Relaxed structures from a DFT study of these cases:
- an O dangling bond (backed by two Al) with added H near the interface of amorphous Al2O3 on monolayer MoS2
- an O dangling bond (backed by two Al) near the interface of amorphous Al2O3 on monolayer MoS2

They can include metastable forms and reference structures, such as a clean host or a free molecule. Learned potentials proposed many of the starting structures, and made any amorphous part.

A periodic cell (Al60H9Mo16O94S32, charge -1), relaxed in HSE06+D3(BJ):
211
Lattice="12.6898 0 0 0 10.9897 0 0 0 19.6064" pbc="T T T"
S 0.532 7.057 1.537
S 3.715 7.052 1.549
S 0.51 1.581 1.621
S 3.707 1.568 1.554
S 6.878 1.567 1.561
S 10.046 1.565 1.566
S 2.112 4.307 1.575
S 5.289 4.309 1.56
S 8.462 4.31 1.562
S 11.641 4.311 1.557
S 6.877 7.056 1.565
S 10.039 7.067 1.559
S 2.131 9.801 1.555
S 5.296 9.804 1.558
S 8.461 9.807 1.564
S 11.604 9.806 1.57
Mo 5.29 0.649 3.094
Mo 8.459 0.649 3.103
Mo 11.623 0.642 3.111
Mo 2.124 0.65 3.091
Mo 0.529 3.416 3.127
Mo 3.704 3.395 3.102
Mo 6.875 3.395 3.103
Mo 10.053 3.402 3.1
Mo 2.122 6.149 3.084
Mo 5.29 6.136 3.1
Mo 8.463 6.14 3.099
Mo 11.637 6.149 3.082
Mo 0.519 8.887 3.075
Mo 3.715 8.879 3.091
Mo 6.88 8.892 3.101
Mo 10.041 8.893 3.112
S 0.532 1.563 4.643
S 3.706 1.558 4.626
S 6.871 1.563 4.641
S 10.045 1.569 4.64
S 2.125 4.336 4.641
S 5.287 4.307 4.642
S 8.465 4.309 4.642
S 11.63 4.342 4.627
S 0.533 7.064 4.619
S 3.703 7.053 4.634
S 6.877 7.058 4.637
S 10.054 7.056 4.632
S 2.109 9.785 4.587
S 5.289 9.807 4.635
S 8.457 9.81 4.649
S 11.64 9.798 4.64
H 1.974 10.626 6.549
H 8.33 7.02 6.802
H 3.281 2.378 7.278
H 9.272 2.495 7.304
O 2.31 2.665 7.296
O 11.346 3.623 7.382
O 2.305 10.918 7.405
O 11.658 6.643 7.682
O 8.52 6.939 7.743
O 10.562 9.19 7.667
O 12.376 0.694 7.847
O 4.759 2.082 7.764
O 0.759 8.946 7.839
O 9.54 1.839 7.951
O 6.639 4.614 8.045
O 3.844 4.815 8.105
O 1.08 5.393 8.056
Al 1.402 1.342 8.16
Al 12.01 4.978 8.168
Al 10.248 7.602 8.214
Al 12.007 9.929 8.223
Al 11.418 2.168 8.299
Al 0.773 7.196 8.284
O 2.738 7.619 8.297
Al 5.246 3.649 8.418
O 4.569 9.955 8.411
Al 2.171 4.062 8.46
Al 2.519 9.417 8.458
Al 7.117 6.131 8.64
O 5.61 7.184 8.572
Al 5.175 0.668 8.707
Al 3.952 6.445 8.754
O 0.544 2.8 9.059
O 6.835 1.173 9.153
Al 8.55 1.525 9.403
Al 5.518 8.78 9.355
O 2.386 1.161 9.62
O 11.588 4.94 9.904
O 10.105 7.259 9.908
O 0.224 7.371 9.966
O 12.034 9.961 10.002
O 9.38 0.161 10.128
O 10.986 2.048 10.056
O 5.23 3.414 10.202
O 2.586 3.786 10.153
O 6.873 9.443 10.205
O 2.159 9.717 10.201
O 7.578 6.27 10.342
O 4.859 0.58 10.507
O 3.716 6.184 10.502
Al 1.544 2.395 10.611
O 8.041 2.68 10.661
Al 11.287 0.368 10.811
Al 11.667 3.474 10.843
Al 11.542 6.539 10.836
Al 3.106 0.201 10.933
Al 6.222 1.978 10.874
O 4.647 8.608 10.869
Al 0.592 8.877 10.887
Al 8.236 10.202 11.027
Al 3.97 4.476 11.1
Al 8.926 7.228 11.322
O 0.272 0.941 11.356
Al 3.424 7.581 11.602
O 9.172 8.928 11.749
Al 5.611 10.038 11.703
O 0.458 3.294 11.819
Al 6.828 5.703 11.826
O 7.057 0.268 11.958
O 1.762 7.928 12.02
O 2.614 1.722 12.125
Al 8.822 3.224 12.118
O 10.504 3.71 12.143
O 10.211 6.341 12.144
O 5.313 5.019 12.278
O 12.559 5.782 12.301
O 12.018 8.418 12.262
O 3.877 10.393 12.395
O 10.655 10.922 12.445
O 5.888 2.36 12.623
O 2.86 4.425 12.627
O 7.704 4.417 12.724
O 7.729 6.893 12.764
Al 0.777 1.581 12.907
Al 10.533 9.203 12.991
Al 0.972 4.477 13.101
O 6.165 9.12 13.143
O 8.816 1.872 13.214
Al 10.959 5.151 13.217
Al 0.519 7.293 13.209
O 3.985 7.175 13.296
Al 7.074 1.329 13.611
Al 3.198 2.764 13.592
Al 10.303 1.089 13.693
Al 6.087 3.9 13.693
O 1.402 0.089 13.799
Al 3.13 10.886 13.845
O 11.989 1.579 14.037
Al 3.349 5.642 14.001
O 1.467 2.889 14.111
Al 8.127 5.846 14.142
Al 4.874 8.471 14.112
O 1.53 5.874 14.152
O 12.16 4.338 14.335
O 9.29 8.928 14.317
O 9.637 4.896 14.401
H 1.016 8.345 14.385
O 4.334 3.939 14.464
O 3.741 1.349 14.626
O 11.741 6.919 14.668
Al 7.46 9.246 14.677
O 11.669 9.745 14.73
O 6.896 0.003 14.777
O 6.868 2.694 14.82
O 6.571 5.339 14.819
O 3.612 9.545 14.895
Al 0.189 10.963 15.048
O 9.785 0.454 15.195
Al 12.555 2.827 15.369
O 5.997 8.302 15.432
Al 12.682 5.586 15.711
Al 12.571 8.363 15.695
O 3.619 5.898 15.795
O 8.518 6.661 15.755
Al 10.251 6.962 15.88
Al 9.942 9.76 15.91
Al 9.88 4.306 16.088
O 0.425 1.294 16.223
O 10.759 2.786 16.218
Al 4.403 4.373 16.227
O 1.034 9.741 16.3
Al 4.056 1.467 16.38
Al 2.793 9.55 16.447
O 8.18 9.684 16.408
O 0.655 4.072 16.48
O 0.891 6.992 16.542
Al 7.025 0.07 16.612
Al 6.995 2.806 16.584
O 11.011 5.537 16.624
Al 7.084 5.574 16.594
O 10.915 8.381 16.632
Al 9.819 1.367 16.674
O 3.354 3.046 16.794
O 8.3 4.177 16.816
O 5.707 1.373 16.874
O 5.884 4.149 17.042
O 2.988 0.219 17.139
O 8.13 1.479 17.121
Al 2.564 6.627 17.053
Al 5.519 8.128 17.11
O 3.561 8.165 17.254
O 10.52 10.962 17.47
Al 1.295 0.702 17.607
Al 1.952 3.797 17.604
O 6.286 6.725 17.64
O 5.875 9.832 17.638
H 11.265 10.854 18.07
O 2.546 5.305 18.162
H 5.311 10.28 18.27
O 1.519 2.296 18.5
H 0.353 9.869 18.686
O 0.4 10.817 18.799
H 1.06 2.28 19.352

A periodic cell (Al60H9Mo16O94S32, net moment 1 μB), relaxed in HSE06+D3(BJ):
211
Lattice="12.6898 0 0 0 10.9897 0 0 0 19.6064" pbc="T T T"
S 0.56 1.491 1.643
S 3.755 1.485 1.577
S 6.926 1.485 1.587
S 10.094 1.48 1.594
S 2.164 4.225 1.598
S 5.34 4.226 1.583
S 8.51 4.226 1.589
S 11.687 4.224 1.583
S 0.579 6.969 1.562
S 3.764 6.969 1.568
S 6.926 6.975 1.584
S 10.089 6.982 1.583
S 2.176 9.719 1.575
S 5.346 9.725 1.579
S 8.51 9.727 1.587
S 11.657 9.723 1.591
Mo 2.173 0.564 3.113
Mo 5.336 0.568 3.117
Mo 8.506 0.566 3.127
Mo 11.673 0.555 3.135
Mo 0.579 3.329 3.148
Mo 3.754 3.313 3.123
Mo 6.921 3.315 3.126
Mo 10.101 3.316 3.126
Mo 2.172 6.066 3.103
Mo 5.338 6.055 3.117
Mo 8.51 6.059 3.12
Mo 11.684 6.062 3.107
Mo 0.569 8.801 3.094
Mo 3.764 8.796 3.107
Mo 6.927 8.811 3.118
Mo 10.09 8.809 3.13
S 3.753 1.476 4.646
S 11.68 4.251 4.641
S 0.584 6.98 4.635
S 3.755 6.973 4.649
S 10.1 6.974 4.648
S 2.162 9.695 4.604
S 0.583 1.476 4.658
S 6.917 1.482 4.661
S 10.094 1.481 4.66
S 5.336 4.229 4.66
S 8.51 4.229 4.661
S 2.177 4.254 4.654
S 6.922 6.978 4.652
S 5.337 9.723 4.651
S 8.506 9.725 4.666
S 11.689 9.708 4.656
H 1.82 10.599 6.598
H 8.305 7.063 6.806
H 3.284 2.398 7.277
O 2.309 2.685 7.276
H 9.277 2.608 7.355
O 11.344 3.654 7.357
O 2.277 10.934 7.374
O 10.557 9.211 7.637
O 4.75 2.106 7.742
O 11.647 6.666 7.664
O 8.509 6.966 7.741
O 12.365 0.719 7.824
O 0.749 8.972 7.817
O 9.529 1.894 7.946
O 6.628 4.642 8.021
O 1.072 5.418 8.037
Al 1.396 1.366 8.15
O 3.834 4.839 8.088
Al 12.004 5.007 8.166
Al 10.24 7.628 8.212
Al 11.996 9.953 8.216
Al 11.42 2.2 8.297
Al 0.772 7.224 8.278
O 2.728 7.644 8.282
Al 5.238 3.674 8.411
Al 2.162 4.083 8.449
O 4.544 9.981 8.403
Al 2.523 9.446 8.456
Al 7.103 6.155 8.639
O 5.597 7.21 8.56
Al 5.162 0.696 8.705
Al 3.94 6.468 8.749
O 0.537 2.822 9.031
O 6.823 1.203 9.14
Al 8.537 1.556 9.398
Al 5.501 8.805 9.351
O 2.38 1.187 9.605
O 11.575 4.965 9.895
O 10.095 7.288 9.902
O 10.984 2.079 10.05
O 0.212 7.399 9.953
O 12.019 9.986 9.99
O 9.369 0.189 10.114
O 2.571 3.809 10.141
O 5.217 3.437 10.189
O 6.857 9.472 10.192
O 2.145 9.744 10.192
O 7.565 6.291 10.338
O 4.846 0.607 10.498
O 3.701 6.207 10.493
Al 1.528 2.418 10.601
O 8.028 2.705 10.658
Al 11.275 0.394 10.806
Al 11.531 6.57 10.835
Al 3.092 0.23 10.928
Al 6.21 2.002 10.872
Al 11.643 3.508 10.85
O 4.632 8.63 10.863
Al 0.582 8.903 10.882
Al 8.223 10.23 11.015
Al 3.955 4.499 11.095
O 0.265 0.961 11.344
Al 8.911 7.254 11.319
Al 3.412 7.6 11.6
O 9.156 8.954 11.739
Al 5.597 10.062 11.7
O 0.442 3.317 11.807
Al 6.814 5.727 11.824
O 7.042 0.294 11.949
O 1.749 7.953 12.013
O 2.599 1.748 12.113
Al 8.803 3.248 12.12
O 10.483 3.739 12.145
O 10.198 6.369 12.137
O 5.299 5.04 12.269
O 12.545 5.806 12.294
O 12.004 8.44 12.25
O 3.865 10.42 12.388
O 10.643 10.946 12.437
O 5.873 2.384 12.618
O 2.843 4.449 12.62
O 7.687 4.442 12.727
O 7.715 6.918 12.761
Al 0.765 1.602 12.899
Al 10.518 9.225 12.981
Al 0.955 4.499 13.094
O 6.149 9.143 13.138
O 8.801 1.894 13.214
Al 10.943 5.182 13.217
Al 0.506 7.317 13.205
O 3.969 7.192 13.295
Al 7.057 1.352 13.608
Al 3.183 2.786 13.582
Al 10.288 1.11 13.689
Al 6.072 3.924 13.688
O 1.389 0.111 13.793
Al 3.117 10.905 13.841
O 11.976 1.598 14.031
Al 3.329 5.663 14.003
O 1.452 2.91 14.102
Al 8.108 5.873 14.143
Al 4.861 8.488 14.107
O 1.512 5.897 14.151
O 12.144 4.361 14.329
O 9.275 8.951 14.31
O 9.622 4.93 14.402
H 1.004 8.37 14.383
O 4.319 3.962 14.455
O 3.725 1.372 14.618
O 11.727 6.943 14.662
Al 7.444 9.267 14.669
O 11.656 9.766 14.725
O 6.883 0.025 14.771
O 6.849 2.717 14.819
O 6.552 5.363 14.823
O 3.599 9.562 14.889
Al 0.169 0.002 15.036
O 9.779 0.474 15.195
Al 12.54 2.85 15.362
O 5.984 8.316 15.427
Al 12.67 5.611 15.703
Al 12.556 8.388 15.691
O 3.595 5.908 15.804
O 8.5 6.687 15.757
Al 10.236 6.985 15.875
Al 9.923 9.779 15.901
Al 9.868 4.331 16.085
O 0.406 1.316 16.223
O 10.746 2.81 16.214
Al 4.403 4.39 16.214
O 1.018 9.772 16.307
Al 4.045 1.491 16.369
Al 2.778 9.566 16.438
O 8.165 9.704 16.405
O 0.642 4.095 16.474
O 0.876 7.018 16.541
Al 7.013 0.093 16.605
Al 6.985 2.831 16.581
Al 7.074 5.602 16.597
O 10.999 5.562 16.622
O 10.899 8.406 16.63
Al 9.806 1.391 16.671
O 3.347 3.072 16.795
O 8.289 4.202 16.818
O 5.693 1.393 16.873
O 5.874 4.173 17.049
O 2.985 0.236 17.135
O 8.117 1.503 17.119
Al 2.545 6.644 17.06
Al 5.509 8.152 17.105
O 3.546 8.185 17.256
O 10.494 0.001 17.49
Al 1.288 0.708 17.592
Al 1.941 3.821 17.592
O 5.863 9.858 17.64
O 6.279 6.754 17.652
H 11.254 10.888 18.069
O 2.504 5.33 18.188
H 5.227 10.34 18.171
O 1.512 2.312 18.498
H 0.338 9.884 18.643
O 0.428 10.82 18.818
H 1 2.313 19.314

A periodic cell (Al60H8Mo16O94S32), relaxed in r2SCAN+rVV10:
210
Lattice="12.6898 0 0 0 10.9897 0 0 0 19.6064" pbc="T T T"
S 3.535 1.703 1.51
S 6.699 1.702 1.507
S 9.868 1.701 1.514
S 1.932 4.441 1.533
S 5.111 4.445 1.51
S 8.282 4.449 1.504
S 11.464 4.447 1.503
S 0.36 7.193 1.485
S 3.539 7.186 1.503
S 6.697 7.195 1.516
S 9.861 7.204 1.502
S 1.964 9.934 1.518
S 5.121 9.939 1.515
S 8.281 9.942 1.51
S 11.429 9.944 1.516
S 0.331 1.715 1.578
Mo 11.46 6.287 3.045
Mo 0.341 9.022 3.046
Mo 1.949 0.788 3.067
Mo 5.117 0.785 3.068
Mo 8.278 0.783 3.067
Mo 11.446 0.776 3.083
Mo 3.529 3.53 3.076
Mo 6.699 3.532 3.07
Mo 9.872 3.544 3.064
Mo 0.348 3.551 3.102
Mo 1.945 6.283 3.058
Mo 5.115 6.271 3.073
Mo 8.285 6.277 3.064
Mo 3.543 9.011 3.067
Mo 6.705 9.027 3.075
Mo 9.865 9.03 3.075
S 0.355 1.7 4.64
S 3.534 1.692 4.62
S 6.698 1.702 4.631
S 9.863 1.711 4.617
S 5.115 4.441 4.635
S 8.287 4.449 4.628
S 1.947 4.467 4.639
S 11.445 4.485 4.615
S 0.354 7.198 4.609
S 3.528 7.186 4.629
S 6.703 7.191 4.631
S 9.878 7.194 4.616
S 1.931 9.92 4.578
S 5.116 9.943 4.631
S 8.285 9.946 4.638
S 11.46 9.933 4.629
H 1.965 10.628 6.582
H 8.343 7.096 6.77
H 9.135 1.668 6.969
H 3.249 2.381 7.286
O 2.279 2.668 7.337
O 11.413 3.524 7.324
O 2.33 10.923 7.43
O 10.58 9.188 7.639
O 11.665 6.618 7.68
O 8.531 6.969 7.711
O 12.402 0.663 7.804
O 9.525 1.574 7.844
O 4.784 2.115 7.769
O 0.791 8.929 7.847
O 6.642 4.638 7.959
O 1.083 5.371 8.045
O 3.843 4.84 8.102
Al 12.015 4.925 8.094
Al 1.388 1.332 8.201
Al 11.272 2.029 8.151
Al 10.255 7.598 8.186
Al 12.037 9.901 8.2
Al 0.806 7.176 8.29
O 2.744 7.601 8.303
Al 5.25 3.697 8.364
Al 5.258 0.606 8.539
O 6.979 0.569 8.498
Al 2.19 4.074 8.482
Al 2.573 9.407 8.477
O 4.517 9.897 8.501
Al 7.14 6.135 8.588
O 5.633 7.192 8.612
Al 3.973 6.462 8.768
Al 8.428 1.137 9.202
O 0.556 2.793 9.187
Al 5.57 8.777 9.427
O 2.405 1.122 9.642
O 11.597 4.858 9.833
O 10.944 1.914 9.916
O 10.137 7.255 9.892
O 0.288 7.34 10.001
O 12.057 9.911 9.985
O 9.382 0.008 10.171
O 5.284 3.556 10.187
O 2.648 3.781 10.168
O 7.632 6.189 10.287
O 2.237 9.673 10.257
O 4.981 0.757 10.352
O 6.939 9.306 10.375
O 7.838 2.316 10.496
O 3.691 6.211 10.528
Al 1.642 2.382 10.64
Al 11.8 3.294 10.636
Al 11.572 6.431 10.742
Al 11.256 0.291 10.796
Al 3.275 0.201 10.889
Al 6.036 2.104 10.943
Al 0.624 8.887 10.905
O 4.71 8.561 10.966
Al 3.973 4.527 11.127
Al 8.309 10.095 11.184
Al 8.968 7.137 11.307
O 0.209 0.891 11.378
Al 6.858 5.563 11.74
Al 3.437 7.578 11.666
O 0.492 3.234 11.822
Al 8.789 2.992 11.881
O 10.502 3.504 11.943
O 9.223 8.801 11.907
Al 5.77 9.803 11.883
O 2.666 1.69 12.126
O 10.273 6.215 12.077
O 7.102 0.06 12.153
O 12.606 5.707 12.226
O 1.788 7.968 12.169
O 5.318 4.996 12.317
O 12.081 8.429 12.304
O 4.086 10.468 12.386
O 7.68 4.193 12.526
O 10.658 10.836 12.484
O 2.872 4.408 12.647
O 5.796 2.264 12.686
O 7.774 6.731 12.707
Al 0.786 1.533 12.894
Al 10.904 4.888 13.048
O 8.815 1.776 13.137
Al 0.999 4.433 13.076
Al 0.471 7.177 13.121
Al 10.611 9.127 13.073
O 6.267 8.887 13.317
O 4.004 7.125 13.355
Al 3.234 2.713 13.616
Al 10.325 1.064 13.683
Al 7.092 1.209 13.653
Al 6.107 3.824 13.697
O 1.473 0.034 13.773
Al 3.222 10.837 13.832
Al 3.378 5.589 14.037
O 12.021 1.541 14.06
O 1.492 2.858 14.119
Al 8.133 5.779 14.126
O 1.546 5.864 14.168
O 12.162 4.334 14.267
O 9.608 4.79 14.285
Al 4.929 8.314 14.274
O 4.344 3.902 14.503
O 9.491 8.645 14.514
O 3.765 1.302 14.67
O 12.114 7.172 14.654
O 6.912 2.613 14.822
O 6.599 5.249 14.791
Al 7.491 9.128 14.84
O 3.685 9.493 14.913
O 11.73 9.76 14.87
O 6.924 10.888 14.87
Al 0.293 10.952 15.066
O 9.773 0.444 15.194
Al 12.602 2.831 15.358
Al 0.073 5.653 15.629
O 6.032 8.232 15.617
O 8.472 6.6 15.736
O 3.661 5.891 15.829
Al 10.143 7.162 15.768
Al 9.92 4.355 16.011
Al 12.565 8.383 15.98
Al 10.054 9.818 16.033
O 0.522 1.295 16.233
O 10.813 2.827 16.199
O 1.166 9.639 16.188
Al 4.416 4.342 16.275
Al 4.1 1.442 16.421
O 11.017 5.686 16.364
O 0.68 4.122 16.451
Al 2.903 9.537 16.497
O 8.276 9.636 16.478
Al 7.043 2.761 16.591
Al 7.112 5.519 16.612
O 0.978 7.011 16.619
Al 7.079 0.026 16.701
Al 9.863 1.41 16.664
O 3.359 3.014 16.829
O 8.357 4.146 16.785
O 10.936 8.374 16.776
O 5.752 1.333 16.915
O 5.923 4.101 17.038
Al 2.643 6.629 17.126
O 3.026 0.202 17.205
O 8.182 1.452 17.157
Al 5.584 8.077 17.298
O 3.645 8.156 17.348
O 10.607 0.021 17.456
Al 1.959 3.822 17.609
Al 1.367 0.782 17.665
O 6.347 6.634 17.736
O 5.976 9.795 17.776
H 11.378 10.882 18.041
O 2.631 5.283 18.199
O 1.507 2.36 18.543
H 5.477 10.237 18.473
O 0.342 10.834 18.685
H 0.531 9.947 18.99
H 0.983 2.358 19.368
